Relaxed structures from a DFT study of the etch step *RhF3 + *F → RhF4(g) (the Rh is an adatom, and takes F from the terrace) on Rh(111) with 9.1 F per nm² on its terrace

They can include metastable forms and reference structures, such as a clean host or a free molecule. Learned potentials proposed many of the starting structures, and made any amorphous part.

A slab (F12Rh65), relaxed in r2SCAN+rVV10 with the first 32 atoms held:
77
Lattice="10.7142 0 0 -5.3571 9.2788 0 0 0 22.5" pbc="T T F"
Rh 0 1.546 6
Rh 2.679 1.546 6
Rh 5.357 1.546 6
Rh 8.036 1.546 6
Rh -1.339 3.866 6
Rh 1.339 3.866 6
Rh 4.018 3.866 6
Rh 6.696 3.866 6
Rh -2.679 6.186 6
Rh 0 6.186 6
Rh 2.679 6.186 6
Rh 5.357 6.186 6
Rh -4.018 8.506 6
Rh -1.339 8.506 6
Rh 1.339 8.506 6
Rh 4.018 8.506 6
Rh 1.339 0.773 8.187
Rh 4.018 0.773 8.187
Rh 6.696 0.773 8.187
Rh 9.375 0.773 8.187
Rh 0 3.093 8.187
Rh 2.679 3.093 8.187
Rh 5.357 3.093 8.187
Rh 8.036 3.093 8.187
Rh -1.339 5.413 8.187
Rh 1.339 5.413 8.187
Rh 4.018 5.413 8.187
Rh 6.696 5.413 8.187
Rh -2.679 7.732 8.187
Rh 0 7.732 8.187
Rh 2.679 7.732 8.187
Rh 5.357 7.732 8.187
Rh 0.002 4.63 10.349
Rh 2.67 4.635 10.311
Rh 5.335 4.65 10.342
Rh 6.696 6.957 10.308
Rh 5.359 9.272 10.317
Rh 1.341 2.292 10.369
Rh 4.004 2.291 10.395
Rh 6.69 2.317 10.398
Rh 9.379 2.299 10.396
Rh -2.665 4.654 10.355
Rh -1.325 6.963 10.356
Rh 1.35 6.963 10.352
Rh 4.042 6.961 10.379
Rh -2.696 9.26 10.358
Rh -0.019 9.263 10.389
Rh 2.693 9.262 10.379
Rh 0.029 1.607 12.539
Rh 2.645 1.6 12.527
Rh 5.387 1.6 12.535
Rh 7.975 1.62 12.545
Rh -1.341 3.885 12.492
Rh 1.312 3.895 12.506
Rh 3.996 3.874 12.491
Rh 6.69 3.917 12.469
Rh 5.32 6.121 12.518
Rh -2.645 6.181 12.468
Rh 0.006 6.178 12.506
Rh 2.657 6.199 12.534
Rh -1.332 8.426 12.532
Rh -4.035 8.496 12.455
Rh 1.344 8.486 12.491
Rh 3.986 8.451 12.506
F 4.041 0.82 13.99
F 9.319 0.818 13.973
F 5.42 7.807 14.029
F 6.305 5.102 14.112
F -2.297 7.399 14.117
F 1.347 1.454 14.159
F 6.666 1.909 14.152
F -1.433 3.799 14.384
F 1.448 8.466 14.381
F 3.703 3.983 14.513
F 0.258 6.008 14.516
Rh 1.984 5.012 14.564
F 1.969 5.001 16.409

A slab (F12Rh65, net moment 2.4 μB), relaxed in r2SCAN+rVV10 with the first 32 atoms held:
77
Lattice="10.7142 0 0 -5.3571 9.2788 0 0 0 22.5" pbc="T T F"
Rh 0 1.546 6
Rh 2.679 1.546 6
Rh 5.357 1.546 6
Rh 8.036 1.546 6
Rh -1.339 3.866 6
Rh 1.339 3.866 6
Rh 4.018 3.866 6
Rh 6.696 3.866 6
Rh -2.679 6.186 6
Rh 0 6.186 6
Rh 2.679 6.186 6
Rh 5.357 6.186 6
Rh -4.018 8.506 6
Rh -1.339 8.506 6
Rh 1.339 8.506 6
Rh 4.018 8.506 6
Rh 1.339 0.773 8.187
Rh 4.018 0.773 8.187
Rh 6.696 0.773 8.187
Rh 9.375 0.773 8.187
Rh 0 3.093 8.187
Rh 2.679 3.093 8.187
Rh 5.357 3.093 8.187
Rh 8.036 3.093 8.187
Rh -1.339 5.413 8.187
Rh 1.339 5.413 8.187
Rh 4.018 5.413 8.187
Rh 6.696 5.413 8.187
Rh -2.679 7.732 8.187
Rh 0 7.732 8.187
Rh 2.679 7.732 8.187
Rh 5.357 7.732 8.187
Rh 0 4.632 10.348
Rh 2.67 4.637 10.312
Rh 5.337 4.652 10.345
Rh -4.019 6.959 10.315
Rh -5.354 9.273 10.328
Rh 1.341 2.295 10.367
Rh 4.006 2.293 10.397
Rh 6.689 2.318 10.402
Rh 9.378 2.3 10.396
Rh -2.666 4.655 10.359
Rh -1.326 6.964 10.361
Rh 1.348 6.965 10.351
Rh 4.04 6.962 10.381
Rh -2.694 9.262 10.36
Rh -0.018 9.264 10.392
Rh 2.693 9.264 10.378
Rh 0.032 1.608 12.54
Rh 2.645 1.599 12.526
Rh 5.385 1.6 12.539
Rh 7.98 1.618 12.545
Rh -1.337 3.881 12.494
Rh 1.32 3.895 12.507
Rh 3.995 3.875 12.498
Rh 6.69 3.913 12.469
Rh 5.322 6.127 12.525
Rh -2.641 6.178 12.474
Rh 0.007 6.178 12.51
Rh 2.66 6.191 12.536
Rh -1.327 8.431 12.536
Rh -4.031 8.498 12.465
Rh 1.348 8.484 12.493
Rh 3.986 8.452 12.513
F 4.054 0.816 13.999
F 9.313 0.812 13.98
F 5.415 7.791 14.039
F 6.323 5.099 14.114
F -2.314 7.411 14.119
F 1.348 1.455 14.167
F 6.668 1.907 14.152
F -1.415 3.795 14.387
F 1.456 8.459 14.383
F 3.692 4 14.53
F 0.256 6.013 14.529
Rh 1.976 5.02 14.582
F 1.946 5.012 16.426

A slab (F12Rh65), relaxed in r2SCAN+rVV10 with the first 32 atoms held:
77
Lattice="10.7142 0 0 -5.3571 9.2788 0 0 0 22.5" pbc="T T F"
Rh 0 1.546 6
Rh 2.679 1.546 6
Rh 5.357 1.546 6
Rh 8.036 1.546 6
Rh -1.339 3.866 6
Rh 1.339 3.866 6
Rh 4.018 3.866 6
Rh 6.696 3.866 6
Rh -2.679 6.186 6
Rh 0 6.186 6
Rh 2.679 6.186 6
Rh 5.357 6.186 6
Rh -4.018 8.506 6
Rh -1.339 8.506 6
Rh 1.339 8.506 6
Rh 4.018 8.506 6
Rh 1.339 0.773 8.187
Rh 4.018 0.773 8.187
Rh 6.696 0.773 8.187
Rh 9.375 0.773 8.187
Rh 0 3.093 8.187
Rh 2.679 3.093 8.187
Rh 5.357 3.093 8.187
Rh 8.036 3.093 8.187
Rh -1.339 5.413 8.187
Rh 1.339 5.413 8.187
Rh 4.018 5.413 8.187
Rh 6.696 5.413 8.187
Rh -2.679 7.732 8.187
Rh 0 7.732 8.187
Rh 2.679 7.732 8.187
Rh 5.357 7.732 8.187
Rh 0.023 4.65 10.349
Rh 2.684 4.646 10.336
Rh 5.359 4.624 10.348
Rh -1.341 6.952 10.31
Rh 4.008 6.954 10.333
Rh 0.004 9.264 10.328
Rh 2.665 9.267 10.339
Rh -1.335 2.316 10.399
Rh 1.344 2.286 10.395
Rh 4.013 2.291 10.369
Rh 6.696 2.299 10.405
Rh 8.022 4.649 10.356
Rh 1.315 6.955 10.376
Rh 6.68 6.955 10.355
Rh -2.664 9.256 10.351
Rh 5.367 9.25 10.396
Rh -0.028 1.589 12.522
Rh 2.701 1.593 12.513
Rh 5.314 1.615 12.548
Rh 8.087 1.624 12.549
Rh -1.337 3.906 12.476
Rh 1.353 3.868 12.5
Rh 4.044 3.888 12.491
Rh 6.697 3.885 12.498
Rh 0.027 6.117 12.541
Rh -2.712 6.175 12.468
Rh 5.354 6.174 12.507
Rh -4.033 8.42 12.531
Rh -1.334 8.497 12.454
Rh 1.353 8.489 12.463
Rh 4.024 8.485 12.474
Rh 2.698 6.179 12.567
F 1.317 0.799 13.995
F 6.714 0.884 13.983
F -0.099 7.752 14.022
F -0.925 5.039 14.131
F -3.054 7.395 14.116
F 3.054 7.89 14.145
F 3.989 1.428 14.155
F 9.405 1.623 14.166
F 6.803 3.831 14.39
F 1.682 3.873 14.521
F 5.076 5.994 14.518
Rh 3.398 4.907 14.582
F 3.524 4.678 16.412

A slab (F12Rh65, net moment 2.2 μB), relaxed in r2SCAN+rVV10 with the first 32 atoms held:
77
Lattice="10.7142 0 0 -5.3571 9.2788 0 0 0 22.5" pbc="T T F"
Rh 0 1.546 6
Rh 2.679 1.546 6
Rh 5.357 1.546 6
Rh 8.036 1.546 6
Rh -1.339 3.866 6
Rh 1.339 3.866 6
Rh 4.018 3.866 6
Rh 6.696 3.866 6
Rh -2.679 6.186 6
Rh 0 6.186 6
Rh 2.679 6.186 6
Rh 5.357 6.186 6
Rh -4.018 8.506 6
Rh -1.339 8.506 6
Rh 1.339 8.506 6
Rh 4.018 8.506 6
Rh 1.339 0.773 8.187
Rh 4.018 0.773 8.187
Rh 6.696 0.773 8.187
Rh 9.375 0.773 8.187
Rh 0 3.093 8.187
Rh 2.679 3.093 8.187
Rh 5.357 3.093 8.187
Rh 8.036 3.093 8.187
Rh -1.339 5.413 8.187
Rh 1.339 5.413 8.187
Rh 4.018 5.413 8.187
Rh 6.696 5.413 8.187
Rh -2.679 7.732 8.187
Rh 0 7.732 8.187
Rh 2.679 7.732 8.187
Rh 5.357 7.732 8.187
Rh 5.362 4.626 10.345
Rh 2.685 4.652 10.339
Rh -1.337 6.953 10.319
Rh 4.011 6.956 10.331
Rh 2.665 9.268 10.341
Rh -1.335 2.316 10.403
Rh 1.343 2.288 10.396
Rh 4.015 2.29 10.368
Rh 6.697 2.297 10.409
Rh 0.022 4.649 10.352
Rh 8.023 4.65 10.36
Rh 1.319 6.956 10.377
Rh 6.683 6.958 10.36
Rh -2.663 9.257 10.35
Rh 0.007 9.258 10.355
Rh 5.364 9.25 10.399
Rh -0.023 1.592 12.522
Rh 2.698 1.591 12.509
Rh 5.308 1.619 12.55
Rh 8.084 1.625 12.549
Rh -1.335 3.901 12.478
Rh 1.356 3.867 12.507
Rh 4.034 3.885 12.489
Rh 6.693 3.883 12.5
Rh -2.715 6.167 12.472
Rh 5.356 6.172 12.513
Rh -4.042 8.425 12.533
Rh -1.343 8.495 12.471
Rh 1.356 8.482 12.496
Rh 4.03 8.483 12.472
Rh 0.022 6.12 12.55
Rh 2.698 6.155 12.573
F 1.307 0.786 14.004
F 6.711 0.904 13.993
F -0.088 7.733 14.041
F -0.939 5.016 14.14
F -3.007 7.423 14.109
F 2.968 7.868 14.117
F 3.986 1.423 14.16
F 9.4 1.583 14.164
F 6.771 3.837 14.395
F 1.708 3.889 14.534
F 5.077 6.021 14.543
Rh 3.42 4.925 14.612
F 3.506 4.628 16.434

A slab (F12Rh65), relaxed in r2SCAN+rVV10 with the first 32 atoms held:
77
Lattice="10.7142 0 0 -5.3571 9.2788 0 0 0 22.5" pbc="T T F"
Rh 0 1.546 6
Rh 2.679 1.546 6
Rh 5.357 1.546 6
Rh 8.036 1.546 6
Rh -1.339 3.866 6
Rh 1.339 3.866 6
Rh 4.018 3.866 6
Rh 6.696 3.866 6
Rh -2.679 6.186 6
Rh 0 6.186 6
Rh 2.679 6.186 6
Rh 5.357 6.186 6
Rh -4.018 8.506 6
Rh -1.339 8.506 6
Rh 1.339 8.506 6
Rh 4.018 8.506 6
Rh 1.339 0.773 8.187
Rh 4.018 0.773 8.187
Rh 6.696 0.773 8.187
Rh 9.375 0.773 8.187
Rh 0 3.093 8.187
Rh 2.679 3.093 8.187
Rh 5.357 3.093 8.187
Rh 8.036 3.093 8.187
Rh -1.339 5.413 8.187
Rh 1.339 5.413 8.187
Rh 4.018 5.413 8.187
Rh 6.696 5.413 8.187
Rh -2.679 7.732 8.187
Rh 0 7.732 8.187
Rh 2.679 7.732 8.187
Rh 5.357 7.732 8.187
Rh 2.68 4.641 10.312
Rh -1.336 6.962 10.309
Rh -0.002 9.275 10.316
Rh 2.677 9.254 10.34
Rh 0.032 0 10.395
Rh -1.33 2.317 10.393
Rh 1.369 2.311 10.384
Rh 4.013 2.304 10.355
Rh 6.676 2.321 10.35
Rh 5.359 4.643 10.351
Rh -2.664 4.654 10.395
Rh 0.015 4.658 10.373
Rh -4.006 6.96 10.394
Rh 1.319 6.967 10.376
Rh 4.021 6.958 10.355
Rh -2.653 9.268 10.356
Rh 8.016 1.542 12.46
Rh -0.057 1.558 12.527
Rh 2.741 1.614 12.541
Rh 5.346 1.608 12.498
Rh -1.364 3.796 12.531
Rh 1.356 3.883 12.493
Rh 4.037 3.896 12.514
Rh 6.684 3.87 12.492
Rh -2.715 6.174 12.523
Rh 0.061 6.171 12.507
Rh 2.696 6.198 12.533
Rh 5.35 6.182 12.515
Rh -4.039 8.469 12.517
Rh -1.312 8.512 12.461
Rh 1.405 8.494 12.497
Rh 4.019 8.49 12.492
F 1.326 0.825 13.983
F 6.906 0.775 14.039
F -1.296 5.349 13.994
F -0.05 7.772 14.024
F -3.055 7.518 14.103
F 4.054 1.418 14.157
F -0.866 2.574 14.158
F 6.742 3.758 14.385
F 4.023 8.609 14.385
F 1.643 4.031 14.512
F 5.105 6.036 14.53
Rh 3.378 5.041 14.57
F 3.34 5.053 16.415

A slab (F12Rh65, net moment 1.8 μB), relaxed in r2SCAN+rVV10 with the first 32 atoms held:
77
Lattice="10.7142 0 0 -5.3571 9.2788 0 0 0 22.5" pbc="T T F"
Rh 0 1.546 6
Rh 2.679 1.546 6
Rh 5.357 1.546 6
Rh 8.036 1.546 6
Rh -1.339 3.866 6
Rh 1.339 3.866 6
Rh 4.018 3.866 6
Rh 6.696 3.866 6
Rh -2.679 6.186 6
Rh 0 6.186 6
Rh 2.679 6.186 6
Rh 5.357 6.186 6
Rh -4.018 8.506 6
Rh -1.339 8.506 6
Rh 1.339 8.506 6
Rh 4.018 8.506 6
Rh 1.339 0.773 8.187
Rh 4.018 0.773 8.187
Rh 6.696 0.773 8.187
Rh 9.375 0.773 8.187
Rh 0 3.093 8.187
Rh 2.679 3.093 8.187
Rh 5.357 3.093 8.187
Rh 8.036 3.093 8.187
Rh -1.339 5.413 8.187
Rh 1.339 5.413 8.187
Rh 4.018 5.413 8.187
Rh 6.696 5.413 8.187
Rh -2.679 7.732 8.187
Rh 0 7.732 8.187
Rh 2.679 7.732 8.187
Rh 5.357 7.732 8.187
Rh 2.682 4.639 10.314
Rh -1.337 6.963 10.319
Rh -0.014 9.272 10.35
Rh 2.667 9.255 10.346
Rh 0.022 0.002 10.392
Rh -1.335 2.316 10.395
Rh 1.364 2.312 10.384
Rh 4.015 2.301 10.364
Rh 6.671 2.319 10.351
Rh -2.667 4.65 10.39
Rh 5.36 4.643 10.351
Rh 0.012 4.655 10.374
Rh -4.008 6.963 10.399
Rh 1.32 6.964 10.371
Rh 4.022 6.958 10.352
Rh -2.659 9.272 10.35
Rh 8.022 1.541 12.455
Rh -0.065 1.561 12.532
Rh 2.727 1.609 12.539
Rh 5.344 1.608 12.535
Rh -1.362 3.801 12.527
Rh 1.358 3.88 12.498
Rh 4.028 3.896 12.514
Rh 6.682 3.873 12.495
Rh -2.712 6.159 12.511
Rh 0.06 6.168 12.511
Rh 2.695 6.187 12.53
Rh 5.355 6.184 12.526
Rh -4.059 8.484 12.505
Rh -1.326 8.511 12.504
Rh 1.404 8.483 12.501
Rh 4.016 8.488 12.495
F 1.289 0.815 13.998
F 6.86 0.847 14.035
F -1.314 5.347 14.006
F -2.791 7.686 14.041
F 0.087 7.725 14.047
F 4.025 1.455 14.178
F -0.863 2.586 14.162
F 6.73 3.77 14.389
F 3.962 8.589 14.39
F 1.682 4.056 14.521
Rh 3.412 5.064 14.587
F 5.133 6.059 14.555
F 3.375 5.055 16.432

A slab (F8Rh64, net moment 3.9 μB), relaxed in r2SCAN+rVV10 with the first 32 atoms held:
72
Lattice="10.7142 0 0 -5.3571 9.2788 0 0 0 22.5" pbc="T T F"
Rh 0 1.546 6
Rh 2.679 1.546 6
Rh 5.357 1.546 6
Rh 8.036 1.546 6
Rh -1.339 3.866 6
Rh 1.339 3.866 6
Rh 4.018 3.866 6
Rh 6.696 3.866 6
Rh -2.679 6.186 6
Rh 0 6.186 6
Rh 2.679 6.186 6
Rh 5.357 6.186 6
Rh -4.018 8.506 6
Rh -1.339 8.506 6
Rh 1.339 8.506 6
Rh 4.018 8.506 6
Rh 1.339 0.773 8.187
Rh 4.018 0.773 8.187
Rh 6.696 0.773 8.187
Rh 9.375 0.773 8.187
Rh 0 3.093 8.187
Rh 2.679 3.093 8.187
Rh 5.357 3.093 8.187
Rh 8.036 3.093 8.187
Rh -1.339 5.413 8.187
Rh 1.339 5.413 8.187
Rh 4.018 5.413 8.187
Rh 6.696 5.413 8.187
Rh -2.679 7.732 8.187
Rh 0 7.732 8.187
Rh 2.679 7.732 8.187
Rh 5.357 7.732 8.187
Rh 5.361 0.002 10.328
Rh 1.345 2.323 10.322
Rh 6.689 2.323 10.309
Rh 5.346 4.663 10.338
Rh -1.343 6.95 10.31
Rh 1.33 6.955 10.323
Rh 4.019 6.956 10.308
Rh 2.681 9.273 10.33
Rh 10.7 0.019 10.398
Rh -1.331 2.327 10.44
Rh 4.006 2.295 10.403
Rh 2.674 4.634 10.431
Rh 8.027 4.605 10.366
Rh 0.002 4.652 10.367
Rh -3.999 6.968 10.362
Rh -2.682 9.255 10.399
Rh 1.337 8.5 12.433
Rh -0.025 1.534 12.528
Rh 2.71 1.541 12.513
Rh 5.349 1.532 12.484
Rh 8.015 1.55 12.517
Rh 1.376 3.888 12.524
Rh 4.017 3.891 12.534
Rh 6.647 3.873 12.483
Rh -2.687 6.161 12.48
Rh 0.004 6.19 12.479
Rh 2.678 6.169 12.515
Rh 5.358 6.19 12.469
Rh -3.979 8.427 12.545
Rh -1.331 8.488 12.504
Rh 3.999 8.506 12.484
Rh -1.425 3.882 12.555
F 1.487 0.828 14.067
F 6.722 1.128 14.098
F 0.134 3.202 14.064
F 5.337 3.73 14.147
F -0.295 7.61 14.093
F 2.892 7.568 14.077
F -1.997 5.189 14.163
F 5.823 7.296 14.153

A slab (F12Rh65, net moment 3.5 μB), relaxed in r2SCAN+rVV10 with the first 32 atoms held:
77
Lattice="10.7142 0 0 -5.3571 9.2788 0 0 0 22.5" pbc="T T F"
Rh 0 1.546 6
Rh 2.679 1.546 6
Rh 5.357 1.546 6
Rh 8.036 1.546 6
Rh -1.339 3.866 6
Rh 1.339 3.866 6
Rh 4.018 3.866 6
Rh 6.696 3.866 6
Rh -2.679 6.186 6
Rh 0 6.186 6
Rh 2.679 6.186 6
Rh 5.357 6.186 6
Rh -4.018 8.506 6
Rh -1.339 8.506 6
Rh 1.339 8.506 6
Rh 4.018 8.506 6
Rh 1.339 0.773 8.187
Rh 4.018 0.773 8.187
Rh 6.696 0.773 8.187
Rh 9.375 0.773 8.187
Rh 0 3.093 8.187
Rh 2.679 3.093 8.187
Rh 5.357 3.093 8.187
Rh 8.036 3.093 8.187
Rh -1.339 5.413 8.187
Rh 1.339 5.413 8.187
Rh 4.018 5.413 8.187
Rh 6.696 5.413 8.187
Rh -2.679 7.732 8.187
Rh 0 7.732 8.187
Rh 2.679 7.732 8.187
Rh 5.357 7.732 8.187
Rh 2.678 0 10.317
Rh -1.34 6.975 10.344
Rh 1.349 6.954 10.346
Rh -0.014 9.271 10.344
Rh 1.345 2.327 10.351
Rh 4.013 2.304 10.401
Rh 6.669 2.331 10.354
Rh 9.361 2.328 10.398
Rh 2.673 4.638 10.366
Rh 0.003 4.658 10.356
Rh 5.314 4.664 10.387
Rh 8.012 4.657 10.354
Rh -4.006 6.971 10.402
Rh 4.016 6.964 10.366
Rh 2.664 9.267 10.356
Rh 5.353 9.27 10.351
Rh -0.071 1.588 12.49
Rh 2.628 1.583 12.5
Rh 5.424 1.584 12.52
Rh 8.045 1.563 12.491
Rh -1.349 3.85 12.491
Rh 4.002 3.829 12.531
Rh 1.305 3.869 12.494
Rh 6.692 3.869 12.521
Rh -2.677 6.109 12.519
Rh 0.058 6.185 12.488
Rh 2.695 6.176 12.533
Rh 5.381 6.218 12.531
Rh -4.075 8.531 12.5
Rh -1.33 8.5 12.473
Rh 1.369 8.456 12.488
Rh 3.998 8.534 12.494
F 4.05 0.775 13.989
F 1.156 0.878 14.036
F -2.664 7.703 13.988
F 6.831 1.253 14.115
F -1.687 5.057 14.115
F 0.45 7.473 14.113
F 1.06 3.889 14.377
F 3.858 8.736 14.378
F 3.732 3.332 14.592
F 6.4 4.038 14.577
F 2.952 6.028 14.573
F 5.677 6.7 14.592
Rh 4.674 5.034 14.697

A slab (F12Rh65, net moment 2.7 μB), relaxed in r2SCAN+rVV10 with the first 32 atoms held:
77
Lattice="10.7142 0 0 -5.3571 9.2788 0 0 0 22.5" pbc="T T F"
Rh 0 1.546 6
Rh 2.679 1.546 6
Rh 5.357 1.546 6
Rh 8.036 1.546 6
Rh -1.339 3.866 6
Rh 1.339 3.866 6
Rh 4.018 3.866 6
Rh 6.696 3.866 6
Rh -2.679 6.186 6
Rh 0 6.186 6
Rh 2.679 6.186 6
Rh 5.357 6.186 6
Rh -4.018 8.506 6
Rh -1.339 8.506 6
Rh 1.339 8.506 6
Rh 4.018 8.506 6
Rh 1.339 0.773 8.187
Rh 4.018 0.773 8.187
Rh 6.696 0.773 8.187
Rh 9.375 0.773 8.187
Rh 0 3.093 8.187
Rh 2.679 3.093 8.187
Rh 5.357 3.093 8.187
Rh 8.036 3.093 8.187
Rh -1.339 5.413 8.187
Rh 1.339 5.413 8.187
Rh 4.018 5.413 8.187
Rh 6.696 5.413 8.187
Rh -2.679 7.732 8.187
Rh 0 7.732 8.187
Rh 2.679 7.732 8.187
Rh 5.357 7.732 8.187
Rh 4.03 2.332 10.337
Rh 6.692 6.942 10.337
Rh -1.349 6.978 10.333
Rh -2.669 9.274 10.3
Rh -0.021 9.278 10.333
Rh 0.011 0.013 10.366
Rh 8.001 0.016 10.393
Rh 1.333 2.304 10.366
Rh 6.67 2.329 10.374
Rh 9.351 2.333 10.368
Rh 2.645 4.646 10.368
Rh -0.031 4.661 10.393
Rh 5.312 4.666 10.375
Rh 8.015 4.658 10.374
Rh 1.319 6.971 10.403
Rh 3.995 6.985 10.368
Rh 2.68 1.54 12.455
Rh 5.338 1.589 12.492
Rh 8.075 1.573 12.504
Rh -1.342 3.819 12.505
Rh 1.347 3.835 12.485
Rh 4 3.844 12.51
Rh 6.658 3.888 12.535
Rh -2.725 6.181 12.491
Rh 0.048 6.165 12.536
Rh 2.689 6.18 12.53
Rh 5.367 6.212 12.51
Rh -4.011 8.507 12.455
Rh -1.337 8.505 12.464
Rh 1.382 8.475 12.536
Rh 4.048 8.514 12.486
Rh 0.092 1.493 12.575
F 6.727 0.777 14.019
F 3.902 0.867 14.032
F -1.327 5.384 14.019
F -2.819 7.784 14.032
F 8.715 2.701 14.133
F 0.428 7.485 14.127
F 9.964 0.191 14.174
F 0.8 2.875 14.175
F 3.636 3.389 14.6
F 6.34 4.072 14.585
F 2.887 6.064 14.594
F 5.578 6.756 14.601
Rh 4.612 5.07 14.701

A slab (F12Rh65, net moment 2.8 μB), relaxed in r2SCAN+rVV10 with the first 32 atoms held:
77
Lattice="10.7142 0 0 -5.3571 9.2788 0 0 0 22.5" pbc="T T F"
Rh 0 1.546 6
Rh 2.679 1.546 6
Rh 5.357 1.546 6
Rh 8.036 1.546 6
Rh -1.339 3.866 6
Rh 1.339 3.866 6
Rh 4.018 3.866 6
Rh 6.696 3.866 6
Rh -2.679 6.186 6
Rh 0 6.186 6
Rh 2.679 6.186 6
Rh 5.357 6.186 6
Rh -4.018 8.506 6
Rh -1.339 8.506 6
Rh 1.339 8.506 6
Rh 4.018 8.506 6
Rh 1.339 0.773 8.187
Rh 4.018 0.773 8.187
Rh 6.696 0.773 8.187
Rh 9.375 0.773 8.187
Rh 0 3.093 8.187
Rh 2.679 3.093 8.187
Rh 5.357 3.093 8.187
Rh 8.036 3.093 8.187
Rh -1.339 5.413 8.187
Rh 1.339 5.413 8.187
Rh 4.018 5.413 8.187
Rh 6.696 5.413 8.187
Rh -2.679 7.732 8.187
Rh 0 7.732 8.187
Rh 2.679 7.732 8.187
Rh 5.357 7.732 8.187
Rh 2.682 0 10.303
Rh 1.329 2.334 10.325
Rh 6.682 2.328 10.344
Rh -1.339 6.949 10.31
Rh 5.354 9.268 10.349
Rh 8.005 0.001 10.384
Rh 4.006 2.308 10.385
Rh 9.357 2.317 10.4
Rh 2.667 4.637 10.362
Rh -0.019 4.654 10.394
Rh 5.325 4.652 10.379
Rh 8.022 4.651 10.369
Rh 1.334 6.95 10.385
Rh -4.008 6.963 10.381
Rh 4.007 6.962 10.365
Rh -0.023 9.267 10.353
Rh 2.68 1.549 12.481
Rh 5.315 1.538 12.488
Rh 8.033 1.536 12.545
Rh 0.002 1.55 12.478
Rh -1.333 3.806 12.541
Rh 4.019 3.807 12.515
Rh 1.336 3.862 12.487
Rh 6.681 3.865 12.517
Rh -2.694 6.18 12.491
Rh 0.059 6.192 12.545
Rh 2.71 6.166 12.535
Rh 5.391 6.205 12.521
Rh -4.037 8.517 12.473
Rh -1.354 8.524 12.465
Rh 1.351 8.469 12.506
Rh 4.014 8.513 12.49
F 1.355 0.953 14.034
F -1.413 5.373 14.016
F 6.5 1.009 14.076
F -2.509 7.902 14.051
F 8.95 2.541 14.158
F 0.555 7.459 14.15
F 1.116 3.828 14.368
F 3.93 8.752 14.371
F 3.816 3.25 14.589
F 6.467 3.995 14.571
F 3.012 5.976 14.57
F 5.729 6.658 14.585
Rh 4.735 4.978 14.693
